Relaxed structures from a DFT study of HF adsorbed on GaAs(100)-(2×2), ending in As-S pairs

They can include metastable forms and reference structures, such as a clean host or a free molecule. Learned potentials proposed many of the starting structures, and made any amorphous part.

A slab (As36FGa32H5S4), relaxed in r2SCAN+rVV10 with the first 36 atoms held:
78
Lattice="11.2952 0 0 0 11.2952 0 0 0 30" pbc="T T F"
H 3.928 4 5
H 10.191 4.471 5
H 9.575 9.648 5
H 4.544 10.119 5
As 6.583 0.917 6.046
As 1.889 1.906 6.046
As 0.935 6.565 6.046
As 7.536 7.554 6.046
As 3.643 3.648 6.442
As 10.476 4.823 6.442
As 9.291 9.296 6.442
As 4.828 10.471 6.442
Ga 2.82 0.202 7.57
Ga 5.652 2.622 7.57
Ga 0.201 2.829 7.589
Ga 2.623 5.642 7.589
Ga 8.467 5.849 7.57
Ga 0.004 8.27 7.57
Ga 5.848 8.477 7.589
Ga 8.271 11.29 7.589
As 9.883 1.412 8.9
As 7.059 4.236 8.859
As 4.236 7.059 8.9
As 1.412 9.883 8.859
As 4.236 1.412 9.121
As 9.883 7.059 9.121
As 1.412 4.236 9.159
As 7.059 9.883 9.159
Ga 0 0 10.432
Ga 5.648 0 10.432
Ga 2.824 2.824 10.432
Ga 8.471 2.824 10.432
Ga 0 5.648 10.432
Ga 5.648 5.648 10.432
Ga 2.824 8.471 10.432
Ga 8.471 8.471 10.432
As 1.456 1.36 11.847
As 7.015 1.464 11.845
As 4.301 4.178 11.845
As 9.817 4.295 11.839
As 7.103 7.007 11.847
As 1.369 7.111 11.845
As 9.951 9.823 11.844
As 4.169 9.941 11.839
Ga 8.496 -0.001 13.083
Ga 11.276 2.833 13.084
Ga 2.847 5.648 13.091
Ga 5.615 8.467 13.085
Ga 5.665 2.834 13.428
Ga 8.459 5.634 13.425
Ga 0.018 8.481 13.428
Ga 2.809 11.28 13.425
As 9.881 1.42 14.419
As 1.407 4.244 14.4
As 4.226 7.066 14.435
As 7.051 9.885 14.384
As 4.236 1.409 14.908
As 7.062 4.235 14.945
As 9.89 7.05 14.907
As 1.422 9.876 14.944
Ga 11.216 0.254 16.044
Ga 2.598 2.944 16.049
Ga 8.216 8.55 16.019
Ga 8.592 2.595 16.081
Ga 0.242 5.542 16.078
Ga 5.527 5.873 16.075
Ga 2.927 8.229 16.107
Ga 5.876 11.173 16.055
S 10.438 3.689 17.233
S 3.697 4.764 17.221
S 4.791 9.337 17.233
S 9.318 10.438 17.151
As 7.677 0.781 17.584
As 0.797 2.045 17.576
As 2.042 6.415 17.613
As 6.439 7.686 17.576
F 0.067 8.54 18.27
H 10.662 9.171 18.264

A slab (As36FGa32H5S4), relaxed in r2SCAN+rVV10 with the first 36 atoms held:
78
Lattice="11.2952 0 0 0 11.2952 0 0 0 30" pbc="T T F"
H 3.928 4 5
H 10.191 4.471 5
H 9.575 9.648 5
H 4.544 10.119 5
As 6.583 0.917 6.046
As 1.889 1.906 6.046
As 0.935 6.565 6.046
As 7.536 7.554 6.046
As 3.643 3.648 6.442
As 10.476 4.823 6.442
As 9.291 9.296 6.442
As 4.828 10.471 6.442
Ga 2.82 0.202 7.57
Ga 5.652 2.622 7.57
Ga 0.201 2.829 7.589
Ga 2.623 5.642 7.589
Ga 8.467 5.849 7.57
Ga 0.004 8.27 7.57
Ga 5.848 8.477 7.589
Ga 8.271 11.29 7.589
As 9.883 1.412 8.9
As 7.059 4.236 8.859
As 4.236 7.059 8.9
As 1.412 9.883 8.859
As 4.236 1.412 9.121
As 9.883 7.059 9.121
As 1.412 4.236 9.159
As 7.059 9.883 9.159
Ga 0 0 10.432
Ga 5.648 0 10.432
Ga 2.824 2.824 10.432
Ga 8.471 2.824 10.432
Ga 0 5.648 10.432
Ga 5.648 5.648 10.432
Ga 2.824 8.471 10.432
Ga 8.471 8.471 10.432
As 1.456 1.36 11.844
As 7.015 1.464 11.847
As 4.303 4.178 11.84
As 9.815 4.295 11.844
As 7.102 7.008 11.845
As 1.369 7.112 11.847
As 9.949 9.825 11.839
As 4.17 9.941 11.845
Ga 11.27 2.825 13.082
Ga 2.856 5.651 13.084
Ga 5.624 8.472 13.091
Ga 8.491 11.287 13.085
Ga 5.662 2.838 13.426
Ga 8.454 5.639 13.428
Ga 0.012 8.485 13.424
Ga 2.807 11.285 13.428
As 9.885 1.404 14.42
As 1.42 4.233 14.384
As 4.244 7.055 14.434
As 7.066 9.873 14.401
As 4.235 1.415 14.909
As 7.051 4.243 14.945
As 9.876 7.07 14.906
As 1.408 9.884 14.944
Ga 8.55 2.568 16.047
Ga 0.253 5.568 16.017
Ga 5.872 11.173 16.049
Ga 11.174 0.229 16.081
Ga 2.595 2.945 16.055
Ga 5.543 5.891 16.104
Ga 2.942 8.245 16.075
Ga 8.231 8.575 16.081
S 10.446 3.679 17.153
S 3.679 4.782 17.232
S 4.773 9.353 17.222
S 9.329 10.43 17.234
As 7.673 0.776 17.577
As 0.794 2.043 17.584
As 2.029 6.431 17.575
As 6.429 7.704 17.613
H 9.223 5.063 18.269
F 8.613 5.782 18.27

A slab (As36FGa32H5S4), relaxed in r2SCAN+rVV10 with the first 36 atoms held:
78
Lattice="11.2952 0 0 0 11.2952 0 0 0 30" pbc="T T F"
H 3.928 4 5
H 10.191 4.471 5
H 9.575 9.648 5
H 4.544 10.119 5
As 6.583 0.917 6.046
As 1.889 1.906 6.046
As 0.935 6.565 6.046
As 7.536 7.554 6.046
As 3.643 3.648 6.442
As 10.476 4.823 6.442
As 9.291 9.296 6.442
As 4.828 10.471 6.442
Ga 2.82 0.202 7.57
Ga 5.652 2.622 7.57
Ga 0.201 2.829 7.589
Ga 2.623 5.642 7.589
Ga 8.467 5.849 7.57
Ga 0.004 8.27 7.57
Ga 5.848 8.477 7.589
Ga 8.271 11.29 7.589
As 9.883 1.412 8.9
As 7.059 4.236 8.859
As 4.236 7.059 8.9
As 1.412 9.883 8.859
As 4.236 1.412 9.121
As 9.883 7.059 9.121
As 1.412 4.236 9.159
As 7.059 9.883 9.159
Ga 0 0 10.432
Ga 5.648 0 10.432
Ga 2.824 2.824 10.432
Ga 8.471 2.824 10.432
Ga 0 5.648 10.432
Ga 5.648 5.648 10.432
Ga 2.824 8.471 10.432
Ga 8.471 8.471 10.432
As 1.455 1.359 11.847
As 7.016 1.463 11.845
As 4.304 4.176 11.844
As 9.817 4.293 11.839
As 7.104 7.008 11.847
As 1.368 7.112 11.845
As 9.949 9.826 11.845
As 4.17 9.942 11.839
Ga 8.495 0 13.091
Ga 11.263 2.82 13.084
Ga 2.849 5.647 13.083
Ga 5.628 8.48 13.084
Ga 5.666 2.834 13.428
Ga 8.457 5.632 13.425
Ga 0.017 8.482 13.428
Ga 2.812 11.282 13.425
As 9.874 1.418 14.435
As 1.403 4.238 14.384
As 4.234 7.068 14.419
As 7.055 9.892 14.4
As 4.243 1.403 14.907
As 7.069 4.229 14.944
As 9.884 7.057 14.908
As 1.415 9.883 14.945
Ga 2.569 2.903 16.019
Ga 5.569 5.902 16.044
Ga 8.246 8.592 16.05
Ga 11.175 0.226 16.075
Ga 8.575 2.582 16.106
Ga 0.228 5.526 16.055
Ga 2.945 8.243 16.081
Ga 5.89 11.19 16.079
S 10.439 3.69 17.233
S 3.671 4.791 17.151
S 4.79 9.337 17.233
S 9.345 10.412 17.221
As 7.69 0.768 17.613
As 0.791 2.04 17.575
As 2.029 6.429 17.584
As 6.445 7.693 17.576
F 5.693 2.871 18.271
H 5.001 3.512 18.267
